Relaxed structures from a DFT study of CH3CC adsorbed on Al/Co-terminated CoAl(110)

They can include metastable forms and reference structures, such as a clean host or a free molecule. Learned potentials proposed many of the starting structures, and made any amorphous part.

A slab (Al32C3Co32H3), relaxed in rev-vdW-DF2 with the first 32 atoms held:
70
Lattice="9.8332 0 0 -3.2777 9.2708 0 0 0 22.5" pbc="T T F"
Al 0 0 6
Co 2.458 0 6
Al 4.917 0 6
Co 7.375 0 6
Co -0.819 2.318 6
Al 1.639 2.318 6
Co 4.097 2.318 6
Al 6.555 2.318 6
Al -1.639 4.635 6
Co 0.819 4.635 6
Al 3.278 4.635 6
Co 5.736 4.635 6
Co -2.458 6.953 6
Al 0 6.953 6
Co 2.458 6.953 6
Al 4.917 6.953 6
Co 0.819 1.159 8.007
Al 3.278 1.159 8.007
Co 5.736 1.159 8.007
Al 8.194 1.159 8.007
Al 0 3.477 8.007
Co 2.458 3.477 8.007
Al 4.917 3.477 8.007
Co 7.375 3.477 8.007
Co -0.819 5.794 8.007
Al 1.639 5.794 8.007
Co 4.097 5.794 8.007
Al 6.555 5.794 8.007
Al -1.639 8.112 8.007
Co 0.819 8.112 8.007
Al 3.278 8.112 8.007
Co 5.736 8.112 8.007
Al 0.002 -0.001 10.008
Al 4.922 0.001 10.02
Co 7.364 0.009 10.012
Al 1.633 2.322 10.009
Co 4.102 2.298 10.018
Al 6.562 2.321 10.028
Co 9.011 2.321 9.996
Al -1.636 4.636 10.02
Co 0.818 4.638 9.996
Al 3.28 4.632 10.005
Co 5.743 4.632 9.992
Al -0.003 6.948 10.016
Al 4.921 6.95 10.014
Co -2.454 6.953 9.998
Co 2.446 6.951 10.007
Co -0.804 9.268 10.012
Co 0.816 1.149 11.925
Co 2.475 3.481 11.925
Co 7.393 3.483 11.949
Co -0.806 5.794 11.943
Co 4.113 5.763 11.934
Co 5.758 8.111 11.936
Co 0.894 8.119 12.013
Co 5.797 1.131 12.053
Al 8.224 1.153 12.132
Al 0.022 3.471 12.133
Al 4.922 3.466 12.091
Al 1.659 5.776 12.143
Al 6.564 5.797 12.135
Al 3.345 8.044 12.114
Al -1.622 8.12 12.126
Al 3.204 1.192 12.159
C 4.608 -0.001 13.34
C 4.997 1.125 13.891
H 4.768 2.913 15.049
C 5.094 1.867 15.166
H 6.144 1.897 15.499
H 4.482 1.392 15.948

A slab (Al32C3Co32H3), relaxed in rev-vdW-DF2 with the first 32 atoms held:
70
Lattice="9.8332 0 0 -3.2777 9.2708 0 0 0 22.5" pbc="T T F"
Al 0 0 6
Co 2.458 0 6
Al 4.917 0 6
Co 7.375 0 6
Co -0.819 2.318 6
Al 1.639 2.318 6
Co 4.097 2.318 6
Al 6.555 2.318 6
Al -1.639 4.635 6
Co 0.819 4.635 6
Al 3.278 4.635 6
Co 5.736 4.635 6
Co -2.458 6.953 6
Al 0 6.953 6
Co 2.458 6.953 6
Al 4.917 6.953 6
Co 0.819 1.159 8.007
Al 3.278 1.159 8.007
Co 5.736 1.159 8.007
Al 8.194 1.159 8.007
Al 0 3.477 8.007
Co 2.458 3.477 8.007
Al 4.917 3.477 8.007
Co 7.375 3.477 8.007
Co -0.819 5.794 8.007
Al 1.639 5.794 8.007
Co 4.097 5.794 8.007
Al 6.555 5.794 8.007
Al -1.639 8.112 8.007
Co 0.819 8.112 8.007
Al 3.278 8.112 8.007
Co 5.736 8.112 8.007
Al 4.923 0.003 10.028
Co 7.373 0.003 9.996
Al 9.828 0.004 10.01
Co -0.821 2.321 9.996
Al 1.641 2.314 10.006
Co 4.104 2.315 9.993
Al 6.559 2.319 10.02
Co 0.807 4.633 10.007
Al 3.283 4.632 10.014
Co 5.741 4.635 9.998
Al 8.191 4.63 10.016
Co -2.443 6.95 10.012
Al 0.006 6.953 10.019
Co 2.448 6.962 10.012
Al 4.919 6.952 10.008
Co -0.814 9.251 10.018
Co 0.837 1.163 11.926
Co 5.754 1.165 11.948
Co 2.474 3.445 11.934
Co 7.389 3.476 11.943
Co 4.12 5.793 11.936
Co 5.733 8.102 11.926
Co -0.745 5.802 12.014
Al 3.284 1.149 12.092
Al 8.216 1.153 12.133
Al 0.021 3.458 12.144
Al 4.925 3.479 12.135
Al 1.706 5.726 12.113
Al 6.572 5.801 12.127
Co 0.882 8.085 12.052
Al 3.308 8.105 12.132
Al -1.712 8.145 12.16
C -0.305 6.951 13.34
C 0.094 8.073 13.892
H 3.185 0.592 15.058
C 0.201 8.807 15.171
H 1.249 8.805 15.514
H -0.429 8.345 15.946

A slab (Al32C3Co32H3), relaxed in rev-vdW-DF2 with the first 32 atoms held:
70
Lattice="9.8332 0 0 -3.2777 9.2708 0 0 0 22.5" pbc="T T F"
Al 0 0 6
Co 2.458 0 6
Al 4.917 0 6
Co 7.375 0 6
Co -0.819 2.318 6
Al 1.639 2.318 6
Co 4.097 2.318 6
Al 6.555 2.318 6
Al -1.639 4.635 6
Co 0.819 4.635 6
Al 3.278 4.635 6
Co 5.736 4.635 6
Co -2.458 6.953 6
Al 0 6.953 6
Co 2.458 6.953 6
Al 4.917 6.953 6
Co 0.819 1.159 8.007
Al 3.278 1.159 8.007
Co 5.736 1.159 8.007
Al 8.194 1.159 8.007
Al 0 3.477 8.007
Co 2.458 3.477 8.007
Al 4.917 3.477 8.007
Co 7.375 3.477 8.007
Co -0.819 5.794 8.007
Al 1.639 5.794 8.007
Co 4.097 5.794 8.007
Al 6.555 5.794 8.007
Al -1.639 8.112 8.007
Co 0.819 8.112 8.007
Al 3.278 8.112 8.007
Co 5.736 8.112 8.007
Co 2.444 0.005 9.995
Al 4.899 0.012 10.011
Co 7.373 -0.001 10.004
Co -0.811 2.304 9.993
Al 1.638 2.318 10.015
Co 4.088 2.33 9.995
Al 6.551 2.318 9.983
Al -1.62 4.622 10.018
Co 0.836 4.632 9.993
Al 3.288 4.646 10.039
Co 5.741 4.651 10.038
Co 7.362 6.944 10.038
Al -0.001 6.957 9.983
Co 2.458 6.955 10.004
Al 4.915 6.954 10.013
Al 6.549 9.258 10.039
Co 5.738 1.212 11.917
Co 7.377 3.384 11.91
Co -0.731 5.824 11.91
Co 0.77 8.093 11.917
Co 0.823 1.164 11.951
Co 2.454 3.471 11.951
Co 4.12 5.915 12.038
Co 5.631 8.052 12.037
Al 8.197 1.128 12.143
Al 3.289 1.151 12.13
Al -0.012 3.485 12.126
Al 4.913 3.504 12.126
Al 1.669 5.802 12.143
Al -1.666 8.107 12.126
Al 3.162 8.194 12.083
Al 6.767 5.645 12.217
C 5.514 6.533 13.334
C 4.444 7.291 13.606
H 2.951 8.362 14.799
C 3.838 7.722 14.918
H 3.543 6.828 15.49
H 4.591 8.278 15.498

A slab (Al32C3Co32H3), relaxed in rev-vdW-DF2 with the first 32 atoms held:
70
Lattice="9.8332 0 0 -3.2777 9.2708 0 0 0 22.5" pbc="T T F"
Al 0 0 6
Co 2.458 0 6
Al 4.917 0 6
Co 7.375 0 6
Co -0.819 2.318 6
Al 1.639 2.318 6
Co 4.097 2.318 6
Al 6.555 2.318 6
Al -1.639 4.635 6
Co 0.819 4.635 6
Al 3.278 4.635 6
Co 5.736 4.635 6
Co -2.458 6.953 6
Al 0 6.953 6
Co 2.458 6.953 6
Al 4.917 6.953 6
Co 0.819 1.159 8.007
Al 3.278 1.159 8.007
Co 5.736 1.159 8.007
Al 8.194 1.159 8.007
Al 0 3.477 8.007
Co 2.458 3.477 8.007
Al 4.917 3.477 8.007
Co 7.375 3.477 8.007
Co -0.819 5.794 8.007
Al 1.639 5.794 8.007
Co 4.097 5.794 8.007
Al 6.555 5.794 8.007
Al -1.639 8.112 8.007
Co 0.819 8.112 8.007
Al 3.278 8.112 8.007
Co 5.736 8.112 8.007
Co 2.451 0.003 9.992
Al 4.915 0.004 10.005
Al 9.83 -0.001 10.02
Co -0.817 2.315 9.996
Al 1.632 2.314 10.028
Co 4.092 2.338 10.018
Al 6.561 2.313 10.009
Co 0.83 4.626 10.012
Al 3.272 4.635 10.02
Co 5.721 4.638 10.012
Al 8.192 4.636 10.008
Al -0.005 6.957 10.014
Co 2.47 6.955 10.007
Al 4.919 6.958 10.016
Co 7.37 6.953 9.998
Co 4.099 9.268 9.996
Co 0.801 1.153 11.949
Co 5.719 1.155 11.925
Co 7.378 3.487 11.925
Co -0.842 5.795 11.936
Co 0.804 8.143 11.934
Co 5.722 8.113 11.943
Co 4.021 5.787 12.014
Al 3.272 1.169 12.091
Al 8.172 1.165 12.133
Al -0.03 3.483 12.132
Co 2.397 3.504 12.053
Al 6.538 5.787 12.126
Al 1.571 5.862 12.114
Al -1.647 8.11 12.135
Al 3.257 8.131 12.144
Al 4.991 3.443 12.159
C 3.585 4.636 13.34
C 3.196 3.509 13.89
H 3.42 1.719 15.047
C 3.102 2.768 15.165
H 2.054 2.744 15.504
H 3.721 3.238 15.944
